Relaxed point defects in Zn3Al4Ga2Se12 (C2)

Each is one defect in a periodic cell, named by the atoms that it adds and removes. Nearby atoms may have rearranged, and its site needn't be the most stable one. Unless it was free, the lattice is the bulk crystal's, which may come from another functional.

One interstitial Zn atom (Al12Ga6Se36Zn10, charge +2), relaxed in r2SCAN+rVV10:
64
Lattice="0 -10.8987 0 -5.2499 -5.4494 -10.4805 10.4884 -5.4494 -5.2456" pbc="T T T"
Al 5.241 -21.639 -15.682
Se 3.558 -15.006 -14.852
Se 3.395 -20.527 -14.768
Se 6.035 -17.571 -14.106
Se 6.146 -12.166 -13.906
Ga 1.738 -16.37 -13.849
Zn 4.375 -19.048 -13.081
Al 4.377 -13.583 -13.092
Se -0.079 -15.014 -13.007
Se 2.604 -12.172 -12.279
Ga -1.68 -10.828 -12.243
Se 2.711 -17.566 -12.074
Se -3.395 -15.093 -11.375
Al 0.844 -13.561 -11.375
Se 5.359 -9.634 -11.406
Se 5.186 -15.008 -11.33
Se -3.554 -9.544 -11.304
Zn 0.951 -8.117 -11.303
Se 7.781 -12.123 -10.523
Al 3.505 -10.741 -10.505
Se -0.93 -6.687 -10.511
Se -0.814 -12.134 -10.426
Zn 6.074 -8.142 -9.658
Se 1.813 -14.988 -9.636
Zn -2.69 -13.567 -9.631
Al 6.128 -13.598 -9.611
Se 1.659 -9.639 -9.558
Al -2.589 -8.115 -9.565
Se 4.305 -6.657 -8.882
Ga -0.063 -16.273 -8.699
Se 4.397 -12.156 -8.698
Ga 8.608 -11 -8.572
Se 7.106 -14.982 -7.943
Al 2.598 -13.522 -7.915
Se -1.662 -9.57 -7.937
Zn 2.753 -8.236 -7.911
Se -1.853 -15.001 -7.757
Se 6.897 -9.532 -7.762
Ga 5.389 -16.444 -7.133
Ga -3.482 -10.92 -7.09
Se 0.852 -12.15 -7.023
Se 0.881 -6.807 -6.997
Se 9.602 -6.708 -7.012
Se 9.686 -12.106 -6.816
Al -0.94 -13.516 -6.163
Se 3.614 -9.65 -6.151
Se 3.557 -14.921 -6.14
Al 7.869 -8.145 -6.093
Zn 7.919 -13.595 -6.038
Zn -0.941 -8.198 -6.032
Se 6.078 -12.115 -5.269
Se -2.574 -12.114 -5.188
Al 1.751 -10.732 -5.23
Se 6.213 -6.672 -5.182
Zn 1.753 -5.45 -5.232
Zn 4.443 -8.195 -4.432
Al 4.444 -13.516 -4.295
Se -0.102 -9.639 -4.3
Se -0.054 -4.021 -4.321
Se 2.622 -6.808 -3.463
Se 2.654 -12.144 -3.435
Se 5.359 -4.101 -2.701
Zn 0.757 -8.232 -2.529
Al 0.913 -2.626 -2.544

One interstitial Zn atom (Al12Ga6Se36Zn10, charge +1, atomic moments summing to 0.6 μB), relaxed in r2SCAN+rVV10:
64
Lattice="0 -10.8987 0 -5.2499 -5.4494 -10.4805 10.4884 -5.4494 -5.2456" pbc="T T T"
Al 5.234 -21.652 -15.685
Se 3.584 -15.034 -14.853
Se 3.389 -20.546 -14.765
Se 6.03 -17.581 -14.12
Ga 1.753 -16.389 -13.854
Se 6.143 -12.171 -13.902
Zn 4.377 -19.063 -13.087
Al 4.373 -13.598 -13.095
Se -0.067 -15.035 -12.994
Se 2.605 -12.175 -12.281
Ga -1.685 -10.832 -12.257
Se 2.721 -17.579 -12.064
Se -3.398 -15.107 -11.374
Al 0.848 -13.567 -11.373
Se 5.363 -9.646 -11.41
Se 5.17 -15.027 -11.334
Se -3.547 -9.527 -11.32
Zn 0.955 -8.126 -11.303
Se 7.744 -12.127 -10.559
Al 3.516 -10.756 -10.499
Se -0.926 -6.695 -10.507
Se -0.821 -12.143 -10.436
Se 1.806 -14.971 -9.614
Zn -2.692 -13.583 -9.631
Al 6.146 -13.613 -9.625
Se 1.659 -9.657 -9.565
Zn 6.07 -8.155 -9.643
Al -2.592 -8.118 -9.564
Se 4.298 -6.664 -8.931
Ga -0.057 -16.283 -8.689
Se 4.405 -12.17 -8.7
Ga 8.582 -10.982 -8.554
Se 7.163 -14.986 -7.992
Al 2.578 -13.491 -7.883
Se -1.67 -9.58 -7.944
Zn 2.757 -8.218 -7.939
Se -1.829 -14.985 -7.75
Se 6.828 -9.513 -7.712
Ga 5.405 -16.449 -7.128
Se 0.833 -12.072 -7.052
Ga -3.49 -10.934 -7.092
Se 0.876 -6.816 -6.985
Se 9.591 -6.719 -7.004
Se 9.69 -12.125 -6.777
Al -0.903 -13.494 -6.158
Se 3.612 -9.621 -6.155
Se 3.537 -14.893 -6.133
Zn 7.921 -13.625 -6.065
Al 7.852 -8.159 -6.066
Zn -0.977 -8.189 -6.029
Se 6.087 -12.133 -5.275
Se -2.575 -12.127 -5.192
Al 1.755 -10.706 -5.229
Zn 1.753 -5.421 -5.231
Se 6.261 -6.688 -5.116
Zn 4.48 -8.193 -4.422
Al 4.414 -13.494 -4.306
Se -0.105 -9.626 -4.305
Se -0.033 -3.998 -4.327
Se 2.625 -6.817 -3.473
Se 2.668 -12.085 -3.41
Se 5.339 -4.081 -2.707
Al 0.924 -2.599 -2.569
Zn 0.747 -8.224 -2.522

One interstitial Ga atom (Al12Ga7Se36Zn9, charge +3), loosely relaxed in r2SCAN+rVV10:
64
Lattice="0 -10.8987 0 -5.2499 -5.4494 -10.4805 10.4884 -5.4494 -5.2456" pbc="T T T"
Al 5.246 -21.646 -15.675
Se 3.396 -20.541 -14.759
Se 3.572 -15.027 -14.843
Se 6.039 -17.576 -14.094
Se 6.145 -12.174 -13.897
Ga 1.739 -16.378 -13.845
Zn 4.379 -19.056 -13.078
Al 4.378 -13.596 -13.083
Se -0.087 -15.027 -12.999
Se 2.607 -12.178 -12.27
Ga -1.665 -10.793 -12.211
Se 2.716 -17.572 -12.071
Se -3.382 -15.108 -11.378
Al 0.848 -13.567 -11.38
Se 5.359 -9.651 -11.404
Se 5.184 -15.029 -11.324
Se -3.551 -9.552 -11.276
Zn 0.972 -8.126 -11.297
Se 7.765 -12.13 -10.513
Al 3.506 -10.751 -10.49
Se -0.91 -6.704 -10.486
Se -0.828 -12.155 -10.432
Zn 6.092 -8.157 -9.677
Se 1.818 -15.005 -9.639
Zn -2.709 -13.584 -9.625
Al 6.115 -13.623 -9.605
Se 1.652 -9.649 -9.542
Al -2.582 -8.117 -9.534
Se 4.314 -6.67 -8.892
Ga -0.069 -16.246 -8.704
Se 4.4 -12.171 -8.677
Ga 8.568 -11.05 -8.539
Se 7.105 -14.991 -7.927
Al 2.583 -13.523 -7.928
Se -1.643 -9.582 -7.92
Zn 2.802 -8.271 -7.924
Se 6.896 -9.534 -7.76
Se -1.864 -15.018 -7.743
Ga -3.474 -10.929 -7.077
Ga 5.432 -5.604 -7.145
Se 0.855 -12.153 -7.017
Se 0.889 -6.81 -6.967
Se 9.686 -12.118 -6.792
Al -0.944 -13.513 -6.18
Se 3.544 -14.946 -6.119
Se 3.624 -9.666 -6.145
Al 7.887 -8.172 -6.08
Zn 7.906 -13.608 -6.012
Zn -0.983 -8.226 -5.994
Se 6.069 -12.123 -5.268
Se -2.557 -12.12 -5.171
Al 1.757 -10.741 -5.218
Se 6.236 -6.681 -5.171
Ga 1.758 -5.463 -5.214
Zn 4.494 -8.226 -4.445
Al 4.456 -13.516 -4.255
Se -0.106 -9.66 -4.292
Se -0.033 -4.048 -4.319
Se 2.626 -6.814 -3.463
Se 2.659 -12.153 -3.42
Se 5.383 -4.12 -2.694
Zn 0.712 -8.273 -2.503
Al 0.932 -2.628 -2.513
Se -0.882 -1.274 -1.761

One interstitial Ga atom (Al12Ga7Se36Zn9, charge +1), loosely relaxed in r2SCAN+rVV10:
64
Lattice="0 -10.8987 0 -5.2499 -5.4494 -10.4805 10.4884 -5.4494 -5.2456" pbc="T T T"
Al 5.26 -21.633 -15.559
Se 3.521 -15.085 -14.822
Se 3.368 -20.555 -14.744
Se 6.007 -17.643 -14.151
Se 6.161 -12.241 -13.859
Ga 1.687 -16.446 -13.833
Zn 4.34 -19.072 -13.056
Al 4.342 -13.627 -13.089
Se -0.108 -15.056 -13.008
Se 2.582 -12.215 -12.269
Se 2.671 -17.621 -12.051
Se -3.403 -15.163 -11.369
Al 0.82 -13.621 -11.363
Se 5.327 -9.687 -11.396
Se 5.175 -15.061 -11.335
Zn 0.913 -8.217 -11.325
Se 7.78 -17.76 -10.618
Se -0.938 -6.746 -10.56
Se 7.761 -12.173 -10.517
Al 3.481 -10.811 -10.479
Se -0.828 -12.169 -10.441
Se 1.8 -15.039 -9.653
Al -2.619 -8.174 -9.677
Al 6.149 -13.661 -9.6
Zn -2.656 -13.62 -9.63
Se 1.64 -9.697 -9.548
Zn 5.926 -8.28 -9.542
Se 4.276 -6.698 -8.86
Se 4.4 -12.241 -8.697
Ga -0.034 -5.515 -8.699
Ga 8.722 -11.012 -8.628
Se 7.108 -15.091 -7.953
Se -1.674 -9.607 -8.004
Al 2.642 -13.657 -7.876
Zn 2.602 -8.206 -7.877
Se -1.815 -15.062 -7.803
Se 6.934 -9.621 -7.765
Ga -3.537 -10.885 -7.209
Se 0.873 -12.233 -7.056
Ga 5.281 -5.535 -7.079
Se 0.932 -6.708 -6.911
Se 9.664 -12.165 -6.811
Se 9.6 -6.858 -6.736
Se 3.662 -9.647 -6.207
Zn -0.93 -8.069 -6.249
Se 3.462 -15.055 -6.091
Al -0.829 -13.719 -6.109
Zn 7.916 -13.66 -6.075
Al 7.743 -8.243 -6.018
Se 6.085 -12.187 -5.283
Al 1.884 -10.842 -5.288
Se 6.146 -6.725 -5.17
Al 4.455 -13.647 -4.371
Se 0.087 -9.435 -4.432
Zn 4.306 -8.194 -4.376
Se 0.079 -4.306 -4.418
Ga -0.643 -11.741 -4.061
Se 2.554 -6.725 -3.592
Se 2.742 -12.205 -3.447
Al 0.838 -2.667 -2.799
Se 5.356 -4.179 -2.711
Zn 0.935 -8.106 -2.439
Ga 3.528 -5.481 -1.839
Se 1.681 -4.086 -0.953

One interstitial Ga atom (Al12Ga7Se36Zn9, charge +2, atomic moments summing to 0.7 μB), relaxed in r2SCAN+rVV10:
64
Lattice="0 -10.8987 0 -5.2499 -5.4494 -10.4805 10.4884 -5.4494 -5.2456" pbc="T T T"
Al 5.237 -21.649 -15.642
Se 3.382 -20.535 -14.754
Se 3.579 -15.023 -14.846
Se 6.026 -17.585 -14.115
Se 6.151 -12.178 -13.876
Ga 1.766 -16.379 -13.827
Zn 4.377 -19.058 -13.079
Al 4.377 -13.597 -13.083
Se -0.06 -15.035 -12.99
Se 2.604 -12.179 -12.286
Ga -1.67 -10.848 -12.217
Se 2.725 -17.583 -12.051
Se -3.404 -15.113 -11.355
Al 0.856 -13.573 -11.361
Se 5.373 -9.639 -11.408
Se 5.179 -15.022 -11.32
Se -3.549 -9.558 -11.294
Zn 0.953 -8.131 -11.297
Se 7.771 -12.115 -10.51
Al 3.517 -10.751 -10.52
Se -0.936 -6.7 -10.523
Se -0.799 -12.151 -10.395
Se 1.818 -15.006 -9.623
Zn -2.688 -13.582 -9.619
Al 6.136 -13.612 -9.609
Se 1.672 -9.662 -9.561
Zn 6.08 -8.156 -9.649
Al -2.59 -8.123 -9.557
Se 4.318 -6.661 -8.875
Ga -0.063 -16.297 -8.703
Se 4.412 -12.152 -8.713
Ga 8.55 -11.003 -8.528
Se 7.165 -14.996 -7.968
Al 2.625 -13.521 -7.921
Se -1.673 -9.588 -7.931
Zn 2.791 -8.273 -7.922
Se -1.844 -15.02 -7.749
Se 6.84 -9.54 -7.718
Ga 5.453 -16.454 -7.152
Ga -3.501 -10.932 -7.097
Se 0.866 -12.18 -7.001
Se 0.853 -6.908 -7.049
Se 9.592 -6.702 -6.969
Se 9.681 -12.112 -6.804
Se 3.705 -14.862 -6.195
Al -0.959 -13.517 -6.154
Se 3.623 -9.667 -6.135
Al 7.868 -8.161 -6.073
Zn 7.916 -13.609 -6.035
Zn -0.984 -8.224 -6.011
Se -2.591 -12.111 -5.193
Se 6.103 -12.11 -5.247
Al 1.757 -10.748 -5.219
Se 6.23 -6.667 -5.171
Ga 1.753 -5.446 -5.226
Zn 4.493 -8.222 -4.425
Al 4.473 -13.517 -4.284
Se -0.106 -9.662 -4.299
Se -0.188 -3.963 -4.241
Se 2.648 -12.179 -3.436
Se 2.655 -6.9 -3.395
Se 5.361 -4.122 -2.689
Zn 0.725 -8.269 -2.507
Al 0.891 -2.623 -2.514

One interstitial Al atom (Al13Ga6Se36Zn9, charge +3), loosely relaxed in r2SCAN+rVV10:
64
Lattice="0 -10.8987 0 -5.2499 -5.4494 -10.4805 10.4884 -5.4494 -5.2456" pbc="T T T"
Al 5.246 -21.64 -15.688
Se 3.399 -20.534 -14.768
Se 3.563 -15.015 -14.847
Se 6.031 -17.561 -14.101
Ga 1.733 -16.374 -13.857
Se 6.143 -12.16 -13.902
Zn 4.376 -19.049 -13.083
Al 4.376 -13.582 -13.091
Se -0.088 -15.016 -13.011
Se 2.603 -12.163 -12.284
Ga -1.665 -10.786 -12.22
Se 2.715 -17.56 -12.081
Se -3.386 -15.094 -11.39
Al 0.843 -13.55 -11.394
Se 5.352 -9.646 -11.412
Se 5.182 -15.02 -11.335
Se -3.549 -9.542 -11.287
Zn 0.967 -8.11 -11.302
Se 7.761 -12.12 -10.522
Al 3.498 -10.743 -10.497
Se -0.917 -6.69 -10.496
Se -0.826 -12.139 -10.436
Se 1.808 -14.989 -9.651
Zn 6.078 -8.147 -9.689
Zn -2.716 -13.56 -9.645
Al 6.109 -13.611 -9.617
Se 1.647 -9.635 -9.55
Al -2.586 -8.103 -9.542
Se 4.304 -6.659 -8.901
Ga -0.074 -16.236 -8.712
Se 4.399 -12.158 -8.682
Ga 8.562 -11.045 -8.545
Se 7.097 -14.978 -7.939
Al 2.579 -13.507 -7.942
Se -1.648 -9.569 -7.93
Zn 2.796 -8.263 -7.926
Se -1.868 -14.996 -7.762
Se 6.898 -9.52 -7.773
Ga 5.43 -5.597 -7.157
Ga -3.475 -10.921 -7.083
Se 0.847 -12.141 -7.031
Se 0.89 -6.785 -6.963
Se 9.683 -12.106 -6.798
Al -0.952 -13.497 -6.191
Se 3.53 -14.933 -6.126
Se 3.62 -9.656 -6.148
Al 7.887 -8.16 -6.089
Zn 7.907 -13.603 -6.023
Zn -0.984 -8.216 -6.004
Se 6.066 -12.115 -5.286
Se -2.564 -12.11 -5.172
Al 1.752 -10.734 -5.229
Se 6.235 -6.671 -5.18
Al 1.754 -5.435 -5.229
Zn 4.489 -8.213 -4.452
Al 4.456 -13.499 -4.262
Se -0.104 -9.645 -4.298
Se -0.023 -4.036 -4.332
Se 2.618 -6.779 -3.49
Se 2.66 -12.136 -3.426
Se 5.378 -4.106 -2.702
Zn 0.721 -8.25 -2.515
Al 0.934 -2.611 -2.517
Se -0.887 -1.261 -1.778

One interstitial Al atom (Al13Ga6Se36Zn9, charge +2, atomic moments summing to 0.4 μB), relaxed in r2SCAN+rVV10:
64
Lattice="0 -10.8987 0 -5.2499 -5.4494 -10.4805 10.4884 -5.4494 -5.2456" pbc="T T T"
Se 3.406 -20.535 -14.756
Se 3.589 -15.018 -14.832
Se 6.037 -17.582 -14.087
Ga 1.736 -16.339 -13.838
Zn 4.363 -19.048 -13.063
Al 4.388 -13.579 -13.076
Se 0.141 -9.562 -13.145
Se -0.109 -14.989 -13.023
Se 2.604 -12.174 -12.271
Se 2.697 -17.555 -12.065
Se -3.388 -15.061 -11.41
Al 0.834 -13.561 -11.385
Se 5.323 -9.662 -11.388
Se 5.201 -15.022 -11.332
Se -3.551 -9.558 -11.285
Zn 0.952 -8.115 -11.276
Se -0.853 -12.131 -10.488
Se 7.753 -12.127 -10.491
Al 3.489 -10.791 -10.45
Se -0.952 -6.705 -10.541
Al -5.228 -16.173 -10.439
Se 1.78 -15.014 -9.667
Zn 6.102 -8.143 -9.697
Zn -2.692 -13.574 -9.632
Al 6.079 -13.604 -9.586
Al -2.587 -8.122 -9.555
Se 1.648 -9.642 -9.538
Se 4.336 -6.653 -8.876
Ga -0.077 -16.282 -8.732
Se 4.29 -12.263 -8.657
Se -4.333 -6.709 -8.657
Ga 8.547 -11.034 -8.51
Se 7.158 -14.979 -7.967
Se -1.651 -9.569 -7.927
Zn 2.814 -8.271 -7.926
Se -1.846 -15.01 -7.769
Al 2.445 -13.663 -7.798
Se 6.865 -9.524 -7.747
Ga 5.508 -16.494 -7.146
Se 0.834 -12.052 -7.066
Ga -3.456 -10.941 -7.076
Se 0.863 -6.863 -7.02
Se 9.595 -6.698 -6.995
Se 9.694 -12.115 -6.786
Al -0.836 -13.55 -6.21
Se 3.743 -14.918 -6.102
Se 3.632 -9.648 -6.125
Al 7.89 -8.174 -6.072
Zn 7.923 -13.607 -6.022
Zn -0.99 -8.235 -5.977
Al 1.648 -5.158 -5.535
Se 6.1 -12.089 -5.263
Se -2.524 -12.163 -5.211
Al 1.757 -10.731 -5.233
Se 6.256 -6.69 -5.157
Zn 4.415 -8.142 -4.433
Se -0.092 -9.656 -4.275
Al 4.519 -13.491 -4.231
Se -0.101 -4.008 -4.245
Se 2.537 -6.643 -3.66
Se 2.658 -12.166 -3.439
Zn 0.774 -8.186 -2.57
Al 0.919 -2.607 -2.486
Ga 3.541 -5.37 -1.83

Se in place of one Ga atom (Al12Ga5Se37Zn9, charge +1), relaxed in r2SCAN+rVV10:
63
Lattice="0 -10.8987 0 -5.2499 -5.4494 -10.4805 10.4884 -5.4494 -5.2456" pbc="T T T"
Se 3.542 -15.036 -14.859
Se 6.05 -17.62 -14.096
Ga 1.699 -16.391 -13.868
Se 6.131 -12.218 -13.94
Zn 4.337 -19.069 -13.113
Al 4.357 -13.61 -13.101
Se -0.079 -15.017 -12.985
Se 2.628 -12.132 -12.314
Se 2.666 -17.604 -12.093
Al 0.895 -13.552 -11.381
Se 5.355 -9.611 -11.415
Zn 0.928 -8.213 -11.361
Se 5.221 -15.024 -11.349
Se -1.053 -6.841 -10.615
Se -0.819 -12.169 -10.455
Se 7.786 -12.152 -10.515
Al 3.527 -10.757 -10.495
Se 2.067 -14.86 -9.727
Zn -2.682 -13.611 -9.67
Al 6.138 -13.607 -9.597
Se 1.656 -9.661 -9.563
Al -2.686 -8.259 -9.611
Zn 6.061 -8.158 -9.614
Se 4.285 -6.689 -8.855
Se 4.461 -12.11 -8.676
Ga 8.697 -10.952 -8.614
Se -0.031 -5.527 -8.647
Se 7.076 -15.041 -7.956
Se -1.655 -9.606 -7.954
Al 2.696 -13.527 -7.864
Zn 2.673 -8.218 -7.89
Se 6.91 -9.574 -7.766
Se -1.945 -15.066 -7.694
Ga 5.276 -16.388 -7.081
Ga -3.458 -10.963 -7.081
Se 0.845 -12.205 -7.042
Se 9.59 -6.759 -7.025
Se 9.672 -12.164 -6.85
Se 0.886 -6.754 -6.813
Se 3.438 -15.009 -6.113
Al -0.882 -13.608 -6.072
Zn 7.895 -13.622 -6.091
Se 3.566 -9.653 -6.148
Al 7.832 -8.161 -6.1
Zn -0.957 -8.239 -6.032
Se 6.048 -12.163 -5.269
Al 10.481 -16.225 -5.244
Se -2.562 -12.181 -5.192
Al 1.724 -10.786 -5.238
Se 6.166 -6.715 -5.2
Al 4.395 -13.617 -4.37
Zn 4.334 -8.177 -4.376
Se 0.051 -4.145 -4.373
Se 8.639 -15.104 -4.326
Se -0.113 -9.672 -4.298
Se 2.529 -6.736 -3.651
Se 2.634 -12.208 -3.447
Se 5.31 -4.165 -2.721
Zn 0.857 -8.187 -2.601
Al 0.866 -2.72 -2.61
Ga 3.506 -5.527 -1.874
Se 1.848 -9.673 -0.923
Se 1.649 -4.201 -0.876

Se in place of one Al atom (Al11Ga6Se37Zn9, charge +1), relaxed in r2SCAN+rVV10:
63
Lattice="0 -10.8987 0 -5.2499 -5.4494 -10.4805 10.4884 -5.4494 -5.2456" pbc="T T T"
Se 3.555 -15.005 -14.875
Se 3.395 -20.456 -14.796
Se 6.036 -17.572 -14.125
Ga 1.711 -16.373 -13.878
Se 6.286 -12.276 -13.629
Al 4.389 -13.648 -13.059
Zn 4.422 -19.01 -13.014
Se -0.102 -15.028 -13.008
Se 2.614 -12.208 -12.279
Se 2.666 -17.604 -12.107
Al 0.854 -13.611 -11.36
Se 5.344 -9.668 -11.405
Se 5.184 -15.091 -11.304
Zn 0.89 -8.16 -11.321
Se -0.811 -12.162 -10.454
Se 7.812 -12.194 -10.516
Al 3.487 -10.776 -10.484
Se -0.962 -6.708 -10.514
Se 1.798 -15.03 -9.633
Zn -2.636 -13.551 -9.552
Al 6.142 -13.63 -9.611
Se 1.641 -9.656 -9.569
Al -2.572 -8.19 -9.565
Zn 6.067 -8.184 -9.627
Se 4.301 -6.721 -8.858
Se 4.387 -12.212 -8.705
Ga 8.702 -10.958 -8.647
Ga -0.029 -5.502 -8.638
Se 7.08 -15.047 -7.951
Al 2.621 -13.618 -7.863
Se -1.63 -9.644 -7.943
Zn 2.619 -8.197 -7.86
Se -1.838 -15.044 -7.776
Se 6.878 -9.64 -7.787
Ga 5.272 -16.407 -7.089
Ga -3.458 -10.956 -7.079
Se 0.857 -12.21 -7.019
Se 0.939 -6.719 -6.869
Zn 7.876 -13.553 -6.175
Se 3.604 -9.653 -6.156
Al 7.816 -8.192 -6.158
Se 3.45 -15.03 -6.095
Al -0.897 -13.63 -6.116
Zn -0.826 -8.185 -6.103
Se 6.055 -12.16 -5.272
Se 10.486 -16.237 -5.247
Se -2.568 -12.195 -5.212
Al 1.76 -10.775 -5.242
Se 6.205 -6.711 -5.211
Al 4.393 -13.611 -4.366
Zn 4.351 -8.16 -4.4
Se 0.059 -4.189 -4.419
Se -0.098 -9.666 -4.322
Se 2.573 -6.706 -3.619
Se 2.629 -12.208 -3.447
Zn 0.816 -8.111 -2.71
Se 5.345 -4.132 -2.715
Al 0.854 -2.747 -2.665
Se -1.045 -1.375 -2.095
Ga 3.531 -5.479 -1.847
Se -0.795 -6.673 -1.599
Se 1.838 -9.563 -0.926
Se 1.694 -4.103 -0.851

Zn in place of one Se atom (Al12Ga6Se35Zn10, charge +2), relaxed in r2SCAN+rVV10:
63
Lattice="0 -10.8987 0 -5.2499 -5.4494 -10.4805 10.4884 -5.4494 -5.2456" pbc="T T T"
Se 3.337 -20.576 -14.773
Ga 1.637 -16.36 -13.874
Se 6.077 -12.207 -13.939
Zn 4.164 -18.766 -13.5
Al 4.299 -13.661 -13.114
Se -0.126 -14.992 -12.993
Se 2.611 -12.203 -12.296
Se 2.678 -17.552 -12.101
Zn 6.172 -10.602 -11.702
Zn 0.938 -8.194 -11.361
Se 5.177 -15.036 -11.336
Al 0.829 -13.573 -11.343
Al 3.809 -10.795 -10.642
Se 7.795 -12.202 -10.473
Se -0.927 -6.725 -10.528
Se -0.816 -12.12 -10.418
Zn -2.648 -13.606 -9.691
Se 1.931 -9.667 -9.719
Se 1.719 -15.016 -9.602
Al 6.104 -13.665 -9.551
Al -2.578 -8.161 -9.621
Zn 6.244 -7.887 -9.295
Se -4.389 -12.126 -8.886
Se 4.272 -6.668 -8.877
Se 4.41 -12.211 -8.687
Ga 8.718 -10.917 -8.587
Ga -0.086 -5.539 -8.619
Se -1.673 -9.579 -7.954
Se 7.074 -15.072 -7.918
Al 2.594 -13.587 -7.874
Zn 2.632 -8.217 -7.884
Se 6.861 -9.607 -7.754
Se -1.957 -15.037 -7.723
Ga 5.229 -16.372 -7.052
Ga -3.49 -10.902 -7.082
Se 0.816 -12.182 -7.044
Se 9.549 -6.752 -7.021
Se 0.957 -6.708 -6.873
Se 9.653 -12.174 -6.844
Se 3.563 -9.654 -6.152
Se 3.402 -15.004 -6.101
Al -0.896 -13.612 -6.102
Zn 7.844 -13.603 -6.089
Zn -0.754 -8.211 -6.138
Al 7.792 -8.144 -6.076
Al 10.446 -16.19 -5.273
Se 6.016 -12.152 -5.275
Se -2.547 -12.141 -5.223
Al 1.713 -10.766 -5.236
Se 6.13 -6.708 -5.182
Al 4.361 -13.603 -4.357
Se 8.756 -9.61 -4.412
Zn 4.26 -8.152 -4.379
Se 0.025 -4.125 -4.367
Se -0.145 -9.655 -4.313
Se 2.506 -6.677 -3.608
Se 2.609 -12.185 -3.448
Se 5.303 -4.136 -2.714
Zn 0.849 -8.175 -2.635
Al 0.858 -2.69 -2.598
Ga 3.505 -5.487 -1.837
Se 1.819 -9.657 -0.923
Se 1.663 -4.112 -0.836

Zn in place of one Se atom (Al12Ga6Se35Zn10, charge +4), loosely relaxed in r2SCAN+rVV10:
63
Lattice="0 -10.8987 0 -5.2499 -5.4494 -10.4805 10.4884 -5.4494 -5.2456" pbc="T T T"
Se 6.006 -17.544 -14.121
Ga 1.69 -16.384 -13.906
Zn 4.256 -18.964 -13.266
Al 4.277 -13.663 -13.116
Se 2.571 -12.188 -12.296
Se 2.684 -17.55 -12.105
Zn 6.626 -11.144 -11.999
Se 5.214 -14.999 -11.365
Al 0.791 -13.617 -11.41
Zn 0.966 -8.21 -11.439
Se -3.501 -9.589 -11.325
Se 5.154 -9.471 -11.348
Se -0.922 -6.674 -10.609
Se 7.789 -17.605 -10.488
Se -0.804 -12.128 -10.44
Al 3.386 -10.85 -10.441
Zn -2.881 -13.293 -10.101
Se 1.828 -14.962 -9.647
Al 6.117 -13.659 -9.57
Al -2.478 -8.206 -9.647
Se 1.634 -9.594 -9.546
Zn 6.067 -8.141 -9.467
Se 4.301 -6.645 -8.873
Ga 0.474 -5.903 -8.91
Se -4.385 -6.811 -8.82
Se 4.405 -12.19 -8.686
Ga 8.793 -10.816 -8.556
Se 7.127 -15.036 -7.959
Se -1.591 -9.627 -7.995
Al 2.663 -13.636 -7.802
Zn 2.725 -8.187 -7.838
Se 6.914 -9.606 -7.748
Ga 5.315 -16.379 -7.082
Se 0.918 -12.102 -7.071
Ga -3.458 -10.876 -7.148
Se 0.999 -6.642 -6.807
Se 3.729 -9.617 -6.185
Zn -0.639 -8.298 -6.206
Se 3.474 -15.044 -6.073
Zn 7.902 -13.56 -6.13
Al 7.845 -8.131 -6.104
Al -0.602 -13.021 -5.525
Se 6.073 -12.136 -5.321
Al 1.911 -10.722 -5.253
Se -2.518 -6.827 -5.186
Se 6.224 -6.667 -5.199
Se 8.612 -15.086 -4.356
Al 4.461 -13.606 -4.385
Se -0.029 -9.727 -4.37
Se 8.797 -9.597 -4.425
Zn 4.374 -8.1 -4.407
Se 0.141 -4.056 -4.382
Se 2.562 -6.677 -3.661
Se 2.725 -12.18 -3.452
Se 5.389 -4.169 -2.761
Zn 0.917 -8.183 -2.696
Se 5.14 -9.578 -2.573
Al 0.985 -2.67 -2.555
Ga 3.575 -5.478 -1.901
Se -0.858 -1.308 -1.806
Se -0.746 -6.72 -1.657
Se 1.893 -9.693 -0.981
Al -0.047 -10.66 -0.104

Zn in place of one Se atom (Al12Ga6Se35Zn10, charge -2), loosely relaxed in r2SCAN+rVV10:
63
Lattice="0 -10.8987 0 -5.2499 -5.4494 -10.4805 10.4884 -5.4494 -5.2456" pbc="T T T"
Se 3.523 -15.015 -14.836
Ga 1.647 -16.364 -13.866
Zn 4.327 -19.036 -13.083
Al 4.334 -13.547 -13.088
Se 0.112 -9.615 -13.115
Se 2.617 -12.067 -12.374
Se 2.617 -17.56 -12.069
Se -3.403 -15.073 -11.37
Al 0.986 -13.743 -11.428
Se 5.321 -9.6 -11.394
Se 5.151 -14.984 -11.323
Zn 0.827 -8.142 -11.265
Al -5.222 -16.215 -10.453
Se -0.739 -12.248 -10.481
Se 7.807 -12.176 -10.544
Al 3.5 -10.782 -10.481
Se -1.039 -6.786 -10.501
Zn 1.942 -15.101 -9.733
Zn -2.575 -13.644 -9.561
Al 6.107 -13.539 -9.597
Se 1.663 -9.644 -9.558
Al -2.62 -8.236 -9.624
Zn 6.017 -8.104 -9.623
Se -4.431 -12.185 -8.852
Se 4.219 -6.665 -8.812
Ga 8.698 -10.934 -8.674
Se -4.338 -6.772 -8.688
Ga 0.272 -5.523 -8.731
Se 4.484 -12.061 -8.641
Se 7.033 -15.023 -7.973
Al 2.764 -13.75 -7.951
Se -1.703 -9.64 -7.931
Se -1.731 -15.101 -7.788
Se 6.922 -9.546 -7.781
Zn 2.542 -8.193 -7.795
Ga -3.508 -10.96 -7.068
Ga 5.231 -16.352 -7.049
Se 0.926 -12.269 -7.031
Se 0.863 -6.819 -6.758
Al -0.895 -13.615 -6.184
Se 3.574 -9.708 -6.189
Zn 7.904 -13.614 -6.126
Al 7.849 -8.156 -6.104
Se 3.503 -15.005 -5.968
Zn -0.861 -8.266 -6.035
Se 6.068 -12.186 -5.261
Al 1.743 -10.852 -5.256
Se -2.568 -12.178 -5.209
Se 6.18 -6.716 -5.221
Zn 4.28 -8.153 -4.491
Se 0.029 -4.106 -4.389
Se 8.659 -15.069 -4.349
Al 4.453 -13.634 -4.278
Se -0.086 -9.747 -4.266
Se 2.541 -6.694 -3.63
Se 2.656 -12.225 -3.418
Se 5.091 -9.537 -2.675
Zn 0.89 -8.196 -2.636
Al 0.892 -2.744 -2.606
Ga 3.562 -5.578 -1.814
Se -0.868 -1.313 -1.752
Se -0.823 -6.711 -1.661
Se 1.667 -4.21 -0.868
